Relaxed point defects in ZnSb2O6 (P42/mnm)

Each is one defect in a periodic cell, named by the atoms that it adds and removes. Nearby atoms may have rearranged, and its site needn't be the most stable one. Unless it was free, the lattice is the bulk crystal's, which may come from another functional.

One O vacancy (O59Sb20Zn10, charge +2), loosely relaxed in r2SCAN:
89
Lattice="-4.6817 0 -9.2949 -4.6817 -9.3635 0 -9.3635 4.6817 0" pbc="T T T"
O -10.813 -6.122 -9.282
Zn -14.007 -4.68 -9.288
Zn -4.829 -0.151 -9.286
O -7.879 1.442 -9.283
Sb -11.707 -2.335 -7.767
O -10.213 -8.392 -7.718
Sb -11.694 -7.02 -7.73
O -8.422 -5.664 -7.672
O -13.119 -5.618 -7.672
O -15.019 -3.742 -7.663
O -10.295 -3.749 -7.683
Sb -7.065 -2.392 -7.735
O -13.171 -0.954 -7.712
O -8.436 -0.956 -7.694
O -15.031 0.848 -7.712
O -10.277 0.959 -7.696
Sb -11.663 2.381 -7.743
O -13.05 3.843 -7.728
Sb -16.318 -2.279 -7.505
O -10.774 -6.093 -6.253
O -12.656 -3.268 -6.294
O -10.794 -1.374 -6.301
O -6.064 -1.442 -6.309
O -7.91 1.382 -6.269
O -12.644 1.466 -6.295
O -7.952 -7.958 -6.183
Sb -14.032 -4.695 -6.179
Sb -9.387 -4.687 -6.195
O -7.964 -3.303 -6.246
Sb -9.353 0.009 -6.225
Sb -4.686 -0.019 -6.206
Sb -14.006 0.05 -6.206
O -10.769 3.29 -6.241
O -15.403 -1.374 -6.117
Zn -11.711 -2.341 -4.752
O -8.483 -5.576 -4.651
O -5.557 -3.765 -4.659
Zn -7.023 -2.328 -4.658
O -13.138 -0.854 -4.658
O -8.449 -0.854 -4.665
O -10.217 0.92 -4.667
O -13.15 -5.571 -4.624
O -14.928 -3.808 -4.624
O -10.255 -3.796 -4.646
O -3.796 -0.895 -4.646
O -5.561 0.876 -4.649
Zn -7.013 2.334 -4.645
Zn -11.688 2.352 -4.641
Zn -7.042 -7.043 -4.548
O -10.72 -1.37 -3.187
Sb -14.047 -4.696 -3.07
Sb -9.351 -4.687 -3.099
Sb -4.703 -4.676 -3.112
O -12.641 -3.263 -3.11
O -3.27 -3.301 -3.059
Sb -9.321 0.049 -3.113
Sb -4.683 -0.012 -3.083
O -7.92 -7.998 -2.99
O -10.76 -6.078 -3.045
O -6.087 -6.091 -3.014
O -7.967 -3.27 -3.043
O -6.123 -1.386 -3.042
O -7.964 1.469 -3.003
O -10.744 3.245 -2.985
Sb -11.634 -2.268 -1.794
O -5.53 -8.389 -1.557
O -3.735 -5.652 -1.633
O -8.433 -5.614 -1.61
O -13.044 -5.516 -1.556
O -10.337 -3.735 -1.623
O -5.61 -3.744 -1.625
Sb -2.381 -2.394 -1.565
Sb -7.031 -2.338 -1.574
O -8.49 -0.955 -1.608
O -3.765 -0.969 -1.611
O -10.345 0.848 -1.6
O -5.604 0.944 -1.611
Sb -6.978 2.378 -1.551
Sb -7.013 -7.019 -1.532
O -10.778 -6.101 0.001
Zn -4.71 -4.674 -0.006
O -3.254 -3.278 -0.002
O -7.918 -3.227 -0.016
O -11.103 -1.744 0
O -1.495 -1.542 -0.003
O -6.156 -1.445 -0.02
Zn -4.679 -0.003 -0.006
Zn -9.295 0.066 -0.012
O -7.89 1.514 0

One O vacancy (O59Sb20Zn10, charge +1, atomic moments summing to 0.7 μB), loosely relaxed in r2SCAN:
89
Lattice="-4.6817 0 -9.2949 -4.6817 -9.3635 0 -9.3635 4.6817 0" pbc="T T T"
O -15.471 -6.131 -9.293
O -10.823 -6.125 -9.291
Zn -14.006 -4.692 -9.291
Zn -4.799 -0.118 -9.289
O -7.879 1.434 -9.29
O -10.22 -8.392 -7.718
Sb -11.692 -7.025 -7.735
O -13.111 -5.632 -7.675
O -8.442 -5.622 -7.683
O -14.981 -3.763 -7.684
O -10.299 -3.74 -7.679
Sb -7.055 -2.374 -7.734
Sb -16.364 -2.324 -7.651
Sb -11.709 -2.334 -7.749
O -8.44 -0.951 -7.691
O -13.141 -0.94 -7.701
O -15.011 0.896 -7.699
O -10.283 0.947 -7.689
Sb -11.683 2.359 -7.742
O -13.064 3.819 -7.725
O -10.774 -6.095 -6.253
O -12.646 -3.272 -6.275
O -10.787 -1.386 -6.274
O -6.074 -1.416 -6.296
O -12.654 1.442 -6.283
O -7.915 1.376 -6.267
O -7.947 -7.964 -6.201
Sb -14.035 -4.695 -6.194
Sb -9.38 -4.683 -6.197
O -7.962 -3.286 -6.245
O -15.44 -1.403 -6.218
Sb -14.037 0.02 -6.212
Sb -9.358 0.003 -6.215
Sb -4.675 -0.007 -6.208
O -10.773 3.277 -6.248
O -5.572 -3.786 -4.658
Zn -11.71 -2.34 -4.701
Zn -7.022 -2.331 -4.653
O -13.159 -0.87 -4.658
O -8.466 -0.869 -4.654
O -10.231 0.905 -4.658
Zn -7.023 -7.035 -4.605
O -13.155 -5.578 -4.635
O -8.48 -5.576 -4.649
O -14.922 -3.807 -4.634
O -10.253 -3.797 -4.644
O -3.799 -0.899 -4.647
O -5.562 0.877 -4.648
Zn -11.695 2.346 -4.646
Zn -7.015 2.333 -4.645
Sb -14.036 -4.686 -3.077
Sb -9.354 -4.691 -3.096
Sb -4.7 -4.68 -3.104
O -12.633 -3.266 -3.085
O -3.274 -3.29 -3.057
O -10.755 -1.39 -3.102
Sb -9.346 0.025 -3.101
Sb -4.68 -0.008 -3.087
O -7.919 -7.995 -3.014
O -10.768 -6.086 -3.039
O -6.092 -6.096 -3.032
O -7.962 -3.273 -3.039
O -6.11 -1.393 -3.042
O -7.968 1.446 -3.015
O -10.754 3.268 -2.999
Sb -11.664 -2.301 -1.662
O -5.537 -8.393 -1.566
O -8.428 -5.627 -1.614
O -3.755 -5.624 -1.616
O -13.06 -5.541 -1.564
O -10.301 -3.753 -1.607
O -5.616 -3.739 -1.622
Sb -2.371 -2.375 -1.566
Sb -7.03 -2.335 -1.568
O -3.763 -0.959 -1.611
O -8.462 -0.941 -1.611
O -10.326 0.893 -1.608
O -5.605 0.94 -1.613
Sb -6.997 2.359 -1.551
Sb -7.012 -7.026 -1.547
Zn -4.712 -4.667 -0.002
O -3.249 -3.253 -0.003
O -7.906 -3.227 -0.008
O -10.882 -1.521 -0.008
O -1.491 -1.509 -0.002
O -6.153 -1.444 -0.01
Zn -9.344 0.025 -0.006
Zn -4.681 -0.002 -0.005
O -7.906 1.484 -0.002

One Zn vacancy (O60Sb20Zn9, charge -2), loosely relaxed in r2SCAN:
89
Lattice="-4.6817 0 -9.2949 -4.6817 -9.3635 0 -9.3635 4.6817 0" pbc="T T T"
Zn -14.043 -4.702 -9.281
O -17.243 -3.217 -9.293
Sb -16.388 -2.366 -7.759
Sb -7.014 -2.319 -7.771
O -10.329 -8.395 -7.665
Sb -11.686 -7.032 -7.739
O -13.091 -5.608 -7.667
O -8.425 -5.613 -7.68
O -14.952 -3.757 -7.662
O -10.295 -3.739 -7.685
Sb -11.705 -2.345 -7.735
O -13.11 -0.944 -7.687
O -8.454 -0.927 -7.689
O -14.977 0.931 -7.681
O -10.321 0.927 -7.69
Sb -11.723 2.357 -7.739
O -13.083 3.716 -7.664
O -7.943 -7.953 -6.262
O -7.953 -3.264 -6.281
O -15.448 -1.415 -6.272
O -10.778 -1.41 -6.254
O -6.105 -1.408 -6.272
Sb -4.684 0.002 -6.302
O -12.619 1.371 -6.251
O -7.996 1.433 -6.253
O -10.785 -6.05 -6.249
Sb -14.031 -4.696 -6.172
Sb -9.353 -4.677 -6.211
O -12.626 -3.274 -6.247
Sb -14.046 -0.004 -6.212
Sb -9.378 0.012 -6.215
O -10.736 3.245 -6.247
Zn -7.005 -7.043 -4.656
O -8.456 -5.555 -4.658
O -5.562 -3.793 -4.654
Zn -7.024 -2.331 -4.671
O -8.499 -0.892 -4.659
O -3.814 -0.877 -4.68
O -5.573 0.878 -4.691
Zn -7.023 2.341 -4.651
O -13.152 -5.561 -4.612
O -14.911 -3.806 -4.623
O -10.225 -3.791 -4.644
Zn -11.703 -2.352 -4.63
O -13.164 -0.89 -4.648
O -10.268 0.873 -4.644
Zn -11.718 2.36 -4.647
O -7.989 -7.927 -3.056
O -6.106 -6.052 -3.052
Sb -9.347 -4.695 -3.087
Sb -4.678 -4.677 -3.091
O -6.099 -1.407 -3.055
Sb -9.372 -0.007 -3.091
Sb -4.693 0.014 -3.13
O -7.941 1.367 -3.053
O -10.729 -6.115 -3.049
Sb -14.041 -4.686 -3.001
O -12.621 -3.275 -3.031
O -7.947 -3.273 -3.047
O -3.276 -3.268 -3.031
O -10.772 -1.418 -3.02
O -10.781 3.27 -3.041
O -5.642 -8.398 -1.64
Sb -7.002 -7.041 -1.564
O -8.405 -5.61 -1.612
O -3.749 -5.614 -1.621
O -10.271 -3.756 -1.613
O -5.615 -3.737 -1.616
Sb -7.02 -2.337 -1.568
O -8.431 -0.943 -1.617
O -3.773 -0.925 -1.64
O -10.301 0.931 -1.624
O -5.634 0.926 -1.636
Sb -7.039 2.35 -1.563
O -8.395 3.712 -1.638
Sb -11.711 -2.364 -1.532
Sb -2.338 -2.316 -1.545
O -10.787 -6.171 -0.004
O -6.16 -6.106 -0.005
Zn -4.68 -4.701 -0.003
O -7.902 -3.227 -0.004
O -3.256 -3.245 -0.008
O -6.141 -1.455 -0.004
O -1.482 -1.465 -0.01
O -10.788 -1.438 0
Zn -9.366 0.02 -0.005
Zn -4.684 0.021 -0.021
O -7.884 1.423 -0.004
O -3.256 1.489 -0.004

One Zn vacancy (O60Sb20Zn9, charge -1, atomic moments summing to 0.9 μB), loosely relaxed in r2SCAN:
89
Lattice="-4.6817 0 -9.2949 -4.6817 -9.3635 0 -9.3635 4.6817 0" pbc="T T T"
Zn -14.044 -4.699 -9.284
O -17.234 -3.211 -9.293
Sb -7.019 -2.323 -7.76
O -10.325 -8.399 -7.67
Sb -11.69 -7.028 -7.738
O -13.095 -5.608 -7.672
O -8.427 -5.614 -7.683
O -14.955 -3.754 -7.665
O -10.292 -3.739 -7.688
Sb -16.384 -2.36 -7.748
Sb -11.705 -2.345 -7.738
O -13.115 -0.944 -7.691
O -8.452 -0.929 -7.69
O -14.975 0.933 -7.684
O -10.316 0.929 -7.693
Sb -11.719 2.356 -7.737
O -13.085 3.719 -7.669
O -7.947 -7.952 -6.259
O -10.785 -6.054 -6.25
O -7.952 -3.267 -6.275
O -15.453 -1.41 -6.265
O -10.782 -1.407 -6.255
O -6.104 -1.405 -6.268
Sb -4.68 0 -6.293
O -12.62 1.374 -6.25
O -7.987 1.429 -6.253
Sb -14.034 -4.694 -6.178
Sb -9.355 -4.676 -6.213
O -12.626 -3.275 -6.249
Sb -14.047 -0.005 -6.214
Sb -9.376 0.01 -6.217
O -10.741 3.25 -6.247
Zn -7.01 -7.04 -4.653
O -8.463 -5.559 -4.657
O -5.559 -3.789 -4.654
Zn -7.024 -2.333 -4.666
O -8.497 -0.892 -4.658
O -3.813 -0.885 -4.677
O -5.569 0.879 -4.687
Zn -7.022 2.341 -4.651
Zn -11.715 2.357 -4.65
O -13.156 -5.561 -4.615
O -14.913 -3.799 -4.626
O -10.229 -3.791 -4.644
Zn -11.703 -2.35 -4.636
O -13.167 -0.894 -4.648
O -10.262 0.876 -4.645
O -7.984 -7.932 -3.056
O -6.106 -6.056 -3.053
Sb -9.349 -4.693 -3.085
Sb -4.678 -4.677 -3.089
O -6.1 -1.407 -3.053
Sb -9.371 -0.006 -3.089
Sb -4.691 0.011 -3.125
O -7.94 1.371 -3.052
O -10.738 -6.112 -3.05
Sb -14.045 -4.683 -3.009
O -12.622 -3.277 -3.035
O -7.943 -3.276 -3.048
O -3.272 -3.272 -3.038
O -10.773 -1.415 -3.028
O -10.778 3.269 -3.044
O -5.639 -8.401 -1.634
Sb -7.005 -7.038 -1.566
O -8.409 -5.612 -1.61
O -3.75 -5.615 -1.618
O -10.274 -3.753 -1.613
O -5.61 -3.738 -1.613
Sb -7.02 -2.337 -1.565
Sb -2.341 -2.322 -1.554
O -8.434 -0.943 -1.614
O -3.77 -0.928 -1.638
O -10.298 0.932 -1.62
O -5.63 0.926 -1.631
Sb -7.035 2.346 -1.565
O -8.399 3.716 -1.633
Sb -11.707 -2.359 -1.543
O -10.795 -6.165 -0.005
O -6.155 -6.108 -0.005
Zn -4.679 -4.7 -0.002
O -7.902 -3.229 -0.005
O -3.249 -3.25 -0.008
O -6.142 -1.453 -0.003
O -1.491 -1.471 -0.01
O -10.795 -1.433 0
Zn -9.366 0.019 -0.006
Zn -4.682 0.017 -0.019
O -7.888 1.426 -0.003
O -3.248 1.482 -0.003

One Sb vacancy (O60Sb19Zn10, charge -5), loosely relaxed in r2SCAN:
89
Lattice="-4.6817 0 -9.2949 -4.6817 -9.3635 0 -9.3635 4.6817 0" pbc="T T T"
Zn -9.362 -4.672 -9.294
O -7.918 -3.208 -9.258
O -15.507 -1.468 -9.256
Zn -4.678 -0.012 -9.036
O -10.362 -8.35 -7.773
Sb -11.663 -7.057 -7.757
Sb -11.74 2.378 -7.752
O -13.028 3.682 -7.753
O -13.055 -5.6 -7.69
O -8.444 -5.603 -7.721
O -14.894 -3.756 -7.694
O -10.318 -3.733 -7.7
Sb -16.41 -2.398 -7.678
Sb -11.709 -2.341 -7.745
Sb -7.003 -2.283 -7.693
O -13.106 -0.953 -7.699
O -8.517 -0.925 -7.72
O -14.967 0.922 -7.714
O -10.348 0.924 -7.712
O -7.883 -7.926 -6.261
O -10.83 -6.004 -6.259
O -12.628 -3.277 -6.251
O -8.01 -3.313 -6.267
O -15.403 -1.364 -6.256
O -10.787 -1.401 -6.26
O -6.172 -1.429 -6.274
O -12.576 1.323 -6.256
O -8.055 1.476 -6.268
O -10.669 3.201 -6.255
Sb -14.027 -4.719 -6.193
Sb -9.368 -4.71 -6.221
Sb -14.04 0.031 -6.216
Sb -9.384 0.037 -6.23
Zn -7.1 -7.142 -4.691
O -10.259 -3.785 -4.651
Zn -6.941 -2.224 -4.706
Zn -6.973 2.284 -4.671
Zn -11.753 2.398 -4.655
O -13.109 -5.573 -4.619
O -8.491 -5.561 -4.64
O -14.867 -3.819 -4.611
O -5.546 -3.792 -4.63
Zn -11.709 -2.344 -4.645
O -13.144 -0.888 -4.645
O -8.547 -0.867 -4.642
O -10.309 0.891 -4.647
O -3.714 -0.975 -4.504
O -5.656 0.965 -4.519
Sb -4.685 0.005 -3.267
O -6.074 -6.092 -3.071
Sb -9.364 -4.667 -3.103
Sb -4.681 -4.695 -3.094
O -7.961 -3.262 -3.077
Sb -9.409 0.033 -3.087
O -7.924 -7.934 -3.021
O -10.799 -6.015 -3.012
Sb -14.008 -4.714 -3.032
O -3.242 -3.351 -2.985
O -12.61 -3.281 -3.017
O -10.798 -1.401 -3.022
O -6.131 -1.423 -3.024
O -8.049 1.451 -3.012
O -10.689 3.218 -2.985
O -8.4 -5.573 -1.651
O -5.616 0.903 -1.655
O -5.586 -8.422 -1.595
Sb -7.007 -7.023 -1.579
O -3.765 -5.642 -1.601
O -10.254 -3.707 -1.606
O -5.618 -3.746 -1.622
Sb -7.039 -2.336 -1.587
O -8.48 -0.953 -1.627
O -3.775 -0.929 -1.618
O -10.355 0.905 -1.582
Sb -6.988 2.309 -1.571
O -8.378 3.752 -1.564
Sb -11.698 -2.346 -1.524
Sb -2.382 -2.308 -1.538
O -6.191 -6.048 -0.065
Zn -4.697 0.04 -0.062
O -7.851 1.374 -0.053
O -3.304 1.538 -0.056
O -10.722 -6.209 -0.047
Zn -9.34 -4.734 0
O -12.56 -3.244 -0.012
O -7.911 -3.227 -0.023
O -6.16 -1.459 -0.019
O -1.47 -1.452 -0.018
Zn -9.37 0.012 0

One Sb vacancy (O60Sb19Zn10, charge -4, atomic moments summing to 0.9 μB), loosely relaxed in r2SCAN:
89
Lattice="-4.6817 0 -9.2949 -4.6817 -9.3635 0 -9.3635 4.6817 0" pbc="T T T"
O -7.909 -3.211 -9.267
O -15.504 -1.469 -9.266
Zn -4.678 -0.007 -9.042
O -10.373 -8.343 -7.794
Sb -11.671 -7.052 -7.768
Sb -11.736 2.376 -7.757
O -13.03 3.682 -7.765
O -13.071 -5.613 -7.687
O -8.448 -5.603 -7.724
O -14.902 -3.757 -7.699
O -10.321 -3.739 -7.698
Sb -16.408 -2.388 -7.684
Sb -11.709 -2.342 -7.74
Sb -7.001 -2.295 -7.692
O -13.095 -0.944 -7.697
O -8.506 -0.926 -7.713
O -14.961 0.922 -7.719
O -10.338 0.937 -7.697
O -7.879 -7.911 -6.253
O -10.821 -6.026 -6.251
O -8.009 -3.316 -6.267
O -15.4 -1.362 -6.261
O -10.784 -1.399 -6.256
O -6.17 -1.443 -6.264
O -8.031 1.461 -6.256
Sb -14.034 -4.709 -6.197
Sb -9.366 -4.709 -6.222
O -12.628 -3.28 -6.249
Sb -14.041 0.027 -6.218
Sb -9.377 0.027 -6.223
O -12.588 1.344 -6.248
O -10.694 3.217 -6.243
Zn -7.096 -7.128 -4.693
O -10.261 -3.791 -4.65
Zn -6.938 -2.237 -4.704
Zn -6.974 2.288 -4.681
Zn -11.762 2.394 -4.67
O -13.123 -5.574 -4.623
O -8.491 -5.564 -4.639
O -14.881 -3.813 -4.619
O -5.545 -3.791 -4.63
Zn -11.707 -2.343 -4.644
O -13.142 -0.882 -4.643
O -8.531 -0.873 -4.642
O -10.296 0.892 -4.644
O -3.756 -0.942 -4.499
O -5.619 0.928 -4.507
O -6.079 -6.092 -3.066
Sb -9.364 -4.667 -3.107
Sb -4.682 -4.694 -3.096
O -7.957 -3.263 -3.067
Sb -9.395 0.016 -3.093
Sb -4.678 -0.001 -3.138
O -7.936 -7.945 -3.019
O -10.782 -6.066 -3.039
Sb -14.024 -4.698 -3.048
O -12.617 -3.279 -3.02
O -3.26 -3.302 -3.012
O -10.789 -1.402 -3.024
O -6.116 -1.414 -3.016
O -7.993 1.419 -3.041
O -10.745 3.249 -3.018
O -8.412 -5.583 -1.653
O -5.598 -8.422 -1.604
Sb -7.008 -7.016 -1.574
O -3.749 -5.621 -1.609
O -10.274 -3.73 -1.616
O -5.613 -3.742 -1.624
Sb -7.039 -2.345 -1.579
O -8.464 -0.95 -1.626
O -3.766 -0.936 -1.595
O -10.323 0.924 -1.602
O -5.619 0.914 -1.628
Sb -7.008 2.326 -1.566
O -8.407 3.739 -1.59
Sb -11.699 -2.344 -1.53
Sb -2.363 -2.324 -1.539
O -10.734 -6.196 -0.055
O -6.191 -6.045 -0.066
O -7.854 1.377 -0.057
O -3.306 1.529 -0.063
Zn -9.342 -4.724 -0.002
Zn -4.68 -4.673 0
O -12.566 -3.24 -0.015
O -7.912 -3.229 -0.017
O -6.156 -1.461 -0.017
O -1.469 -1.453 -0.02
Zn -9.367 0.004 0
Zn -4.696 0.032 -0.022

One interstitial O atom (O61Sb20Zn10, charge -2), loosely relaxed in r2SCAN:
91
Lattice="-4.6817 0 -9.2949 -4.6817 -9.3635 0 -9.3635 4.6817 0" pbc="T T T"
Zn -14.038 -4.683 -9.289
Zn -9.298 -4.63 -9.285
O -17.268 -3.266 -9.285
O -7.824 -3.209 -9.258
O -15.508 -1.489 -9.271
O -10.813 -1.451 -9.286
Zn -14.047 0.006 -9.282
Zn -9.353 0.012 -9.287
O -7.885 1.473 -9.291
O -13.964 3.165 -7.834
O -10.26 -8.416 -7.708
Sb -11.642 -7.007 -7.734
O -13.013 -5.569 -7.721
O -8.383 -5.582 -7.72
O -10.281 -3.743 -7.693
O -14.813 -3.64 -7.67
Sb -16.393 -2.396 -7.685
Sb -11.693 -2.35 -7.722
Sb -6.827 -2.208 -7.735
O -13.095 -0.942 -7.676
O -8.411 -0.906 -7.687
O -15.042 0.825 -7.676
O -10.365 0.92 -7.711
Sb -11.797 2.465 -7.701
O -16.829 -5.024 -7.141
O -10.727 -6.047 -6.258
O -7.917 -3.232 -6.302
O -10.761 -1.405 -6.257
Sb -4.58 -0.085 -6.299
O -7.929 1.435 -6.267
O -8.141 -7.684 -6.176
Sb -14.004 -4.733 -6.21
Sb -9.286 -4.652 -6.227
O -12.592 -3.296 -6.228
O -15.424 -1.425 -6.227
Sb -14.037 -0.01 -6.203
Sb -9.374 0.046 -6.237
O -12.633 1.413 -6.222
O -10.416 2.994 -6.211
O -6.248 -1.261 -6.088
Zn -11.641 -7.043 -4.662
O -14.934 -3.839 -4.666
O -10.208 -3.774 -4.654
O -5.51 0.884 -4.689
Zn -11.635 2.381 -4.668
Zn -7.017 -7.027 -4.634
O -13.072 -5.531 -4.613
O -8.429 -5.505 -4.624
O -5.568 -3.801 -4.642
Zn -7.094 -2.356 -4.644
Zn -11.669 -2.333 -4.639
O -13.151 -0.891 -4.639
O -8.529 -0.875 -4.644
O -3.777 -0.915 -4.637
O -10.267 0.868 -4.628
Sb -14.031 -4.684 -3.093
Sb -9.357 -4.671 -3.088
Sb -4.678 -4.681 -3.092
O -3.255 -3.3 -3.065
Sb -9.368 0.01 -3.085
Sb -4.697 0.005 -3.135
O -7.929 -7.972 -3.022
O -10.749 -6.09 -3.035
O -6.086 -6.076 -3.035
O -12.621 -3.27 -3.029
O -7.949 -3.267 -3.006
O -10.772 -1.405 -3.003
O -6.141 -1.377 -3.049
O -7.936 1.403 -3.042
O -10.773 3.288 -3.036
O -3.845 -0.978 -1.665
O -5.566 -8.386 -1.634
Sb -7.007 -7.021 -1.555
O -8.419 -5.614 -1.614
O -3.744 -5.608 -1.608
O -10.29 -3.749 -1.608
O -5.579 -3.715 -1.614
Sb -7.007 -2.314 -1.551
Sb -2.395 -2.339 -1.581
O -8.442 -0.926 -1.597
O -5.589 0.947 -1.627
O -10.29 0.966 -1.607
Sb -7.005 2.33 -1.553
O -8.42 3.739 -1.617
Sb -11.708 -2.346 -1.532
O -1.673 -1.247 -0.155
O -10.829 -6.113 -0.014
O -6.101 -6.123 -0.022
O -7.883 -3.224 -0.01
O -7.864 1.436 -0.009
Zn -9.371 4.62 -0.003

One interstitial O atom (O61Sb20Zn10, charge -1, atomic moments summing to 0.9 μB), loosely relaxed in r2SCAN:
91
Lattice="-4.6817 0 -9.2949 -4.6817 -9.3635 0 -9.3635 4.6817 0" pbc="T T T"
Zn -14.044 -4.669 -9.28
Zn -9.36 -4.668 -9.289
O -17.269 -3.233 -9.277
O -12.58 -3.216 -9.292
O -7.907 -3.232 -9.289
O -15.505 -1.461 -9.268
O -10.814 -1.457 -9.29
Zn -14.036 0.017 -9.284
O -13.661 3.256 -7.936
O -10.255 -8.427 -7.711
Sb -11.666 -7.025 -7.74
O -13.026 -5.577 -7.716
O -8.4 -5.56 -7.707
O -10.293 -3.739 -7.676
Sb -16.395 -2.349 -7.691
Sb -11.701 -2.336 -7.721
Sb -7.022 -2.304 -7.734
O -13.106 -0.923 -7.674
O -8.459 -0.928 -7.685
O -14.997 0.937 -7.685
O -10.332 0.913 -7.708
Sb -11.72 2.413 -7.719
O -14.865 -3.659 -7.643
O -16.852 -5.021 -7.166
O -10.749 -6.081 -6.258
O -7.954 -3.254 -6.257
Sb -4.6 -0.036 -6.269
O -7.93 1.408 -6.269
O -8.123 -7.684 -6.174
Sb -13.986 -4.722 -6.202
Sb -9.338 -4.678 -6.206
O -12.602 -3.28 -6.231
O -15.439 -1.373 -6.24
O -10.775 -1.395 -6.246
O -6.155 -1.346 -6.221
Sb -14.036 0.026 -6.206
Sb -9.381 0.036 -6.217
O -12.616 1.431 -6.235
O -10.445 3.026 -6.209
O -14.931 -3.838 -4.665
O -8.495 -0.872 -4.652
O -5.541 0.854 -4.684
Zn -6.973 2.314 -4.652
Zn -11.646 2.373 -4.655
Zn -6.999 -7.004 -4.635
O -13.072 -5.534 -4.615
O -8.449 -5.512 -4.621
O -10.243 -3.789 -4.644
O -5.561 -3.78 -4.64
Zn -11.69 -2.331 -4.632
Zn -7.034 -2.319 -4.648
O -13.156 -0.874 -4.646
O -3.773 -0.904 -4.65
O -10.262 0.866 -4.622
Sb -14.027 -4.685 -3.092
Sb -9.362 -4.665 -3.08
Sb -4.677 -4.676 -3.09
O -3.264 -3.28 -3.05
Sb -9.358 0.001 -3.082
Sb -4.68 0.002 -3.121
O -7.94 -7.957 -3.04
O -10.746 -6.094 -3.031
O -6.078 -6.085 -3.034
O -12.636 -3.258 -3.019
O -7.957 -3.254 -3.023
O -10.767 -1.406 -3.012
O -6.106 -1.393 -3.038
O -7.939 1.402 -3.042
O -10.759 3.276 -3.027
O -5.604 -8.417 -1.631
Sb -7.022 -7.02 -1.562
O -8.416 -5.602 -1.607
O -3.743 -5.603 -1.608
O -10.296 -3.743 -1.598
O -5.608 -3.737 -1.615
Sb -7.016 -2.327 -1.551
Sb -2.369 -2.346 -1.567
O -8.437 -0.932 -1.601
O -3.781 -0.947 -1.642
O -10.291 0.948 -1.602
O -5.583 0.944 -1.634
Sb -7.005 2.33 -1.556
O -8.416 3.741 -1.619
Sb -11.705 -2.332 -1.532
Zn -4.703 -9.36 -0.041
O -10.813 -6.119 -0.01
O -6.112 -6.146 -0.016
O -1.587 -1.38 -0.048
Zn -4.691 0.013 -0.008
O -7.814 1.389 -0.02
O -3.208 1.455 0

One interstitial Zn atom (O60Sb20Zn11, charge +2), loosely relaxed in r2SCAN:
91
Lattice="-4.6817 0 -9.2949 -4.6817 -9.3635 0 -9.3635 4.6817 0" pbc="T T T"
O -15.386 -6.299 -9.29
O -10.839 -6.131 -9.289
Zn -16.381 -4.682 -9.282
Zn -13.704 -4.706 -9.282
Zn -9.417 -4.642 -9.277
O -7.935 -3.235 -9.286
O -17.384 -3.069 -9.289
O -12.595 -3.131 -9.288
O -6.13 -1.551 -9.289
O -15.5 -1.436 -9.287
O -10.788 -1.448 -9.292
Zn -14.044 0 -9.288
O -12.589 1.434 -9.291
O -7.885 1.446 -9.29
O -15.096 -3.798 -7.757
O -12.99 3.791 -7.765
O -10.294 -8.436 -7.668
Sb -11.701 -7.026 -7.718
O -13.102 -5.608 -7.653
O -8.433 -5.535 -7.661
O -10.345 -3.751 -7.657
Sb -7.034 -2.386 -7.717
Sb -11.689 -2.294 -7.723
Sb -16.403 -2.216 -7.689
O -13.081 -0.879 -7.668
O -8.388 -0.937 -7.677
O -15.014 0.875 -7.667
O -10.288 0.854 -7.679
Sb -11.685 2.211 -7.693
O -7.967 -7.919 -6.272
O -10.755 -6.102 -6.256
O -12.722 -3.229 -6.295
O -6.012 -1.446 -6.294
O -7.957 1.411 -6.256
O -10.747 3.23 -6.274
Sb -14.08 -4.673 -6.201
Sb -9.397 -4.654 -6.17
O -7.989 -3.248 -6.222
O -15.412 -1.44 -6.212
O -10.749 -1.428 -6.227
Sb -14.045 0.001 -6.181
Sb -9.327 -0.031 -6.193
Sb -4.642 -0.013 -6.217
O -12.675 1.435 -6.217
Zn -11.669 -7.023 -4.662
O -13.131 -5.541 -4.652
Zn -11.759 -2.354 -4.662
O -3.728 -0.876 -4.671
O -10.244 0.862 -4.658
O -5.547 0.852 -4.659
Zn -7.053 -7.026 -4.622
O -8.497 -5.536 -4.623
O -14.956 -3.826 -4.631
O -10.315 -3.808 -4.613
O -5.604 -3.805 -4.647
Zn -7.022 -2.343 -4.64
O -13.162 -0.865 -4.624
O -8.439 -0.88 -4.634
Zn -11.646 2.351 -4.621
Sb -14.008 -4.694 -3.083
Sb -9.402 -4.67 -3.066
Sb -4.716 -4.653 -3.09
O -3.295 -3.255 -3.056
O -10.731 -1.437 -3.064
O -6.053 -1.436 -3.06
Sb -9.362 -0.002 -3.101
Sb -4.645 -0.03 -3.113
O -7.995 1.439 -3.071
O -7.967 -7.947 -3.028
O -10.762 -6.124 -3.011
O -6.088 -6.094 -3.029
O -12.655 -3.237 -3.011
O -8.029 -3.239 -2.987
O -10.687 3.228 -2.989
O -5.62 -8.437 -1.632
Sb -7.022 -7.023 -1.566
O -8.432 -5.615 -1.617
O -3.756 -5.541 -1.605
O -5.654 -3.746 -1.606
Sb -2.353 -2.388 -1.561
Sb -7.009 -2.297 -1.564
Sb -11.72 -2.216 -1.591
O -8.393 -0.876 -1.615
O -3.7 -0.933 -1.625
O -10.327 0.877 -1.614
O -5.611 0.853 -1.623
Sb -7.006 2.216 -1.593
O -12.996 -5.568 -1.524
O -10.413 -3.794 -1.514
Zn -4.625 -0.04 -0.007
Zn -0.334 0.022 -0.005
